Relaxed surfaces of BaPr2Te2F4 (I4/mmm)

Miller indices refer to the conventional cell with roughly a = 4.3 Å, c = 20.3 Å. A slab's termination, or an adsorbate's site, needn't be the most stable one. Unless it was free, the lattice is the bulk crystal's, which may come from another functional.

A (001) slab (1 Ba, 4 F, 2 Pr and 2 Te atoms), relaxed in r2SCAN:
9
Lattice="4.2728 0 0 0 4.2728 0 0 0 24.3943" pbc="T T F"
Te 0 0 7.794
Pr 2.136 2.136 9.101
F 2.136 0 10.64
F 0 2.136 10.64
Ba 0 0 12.197
F 2.136 0 13.755
F 0 2.136 13.755
Pr 2.136 2.136 15.293
Te 0 0 16.601
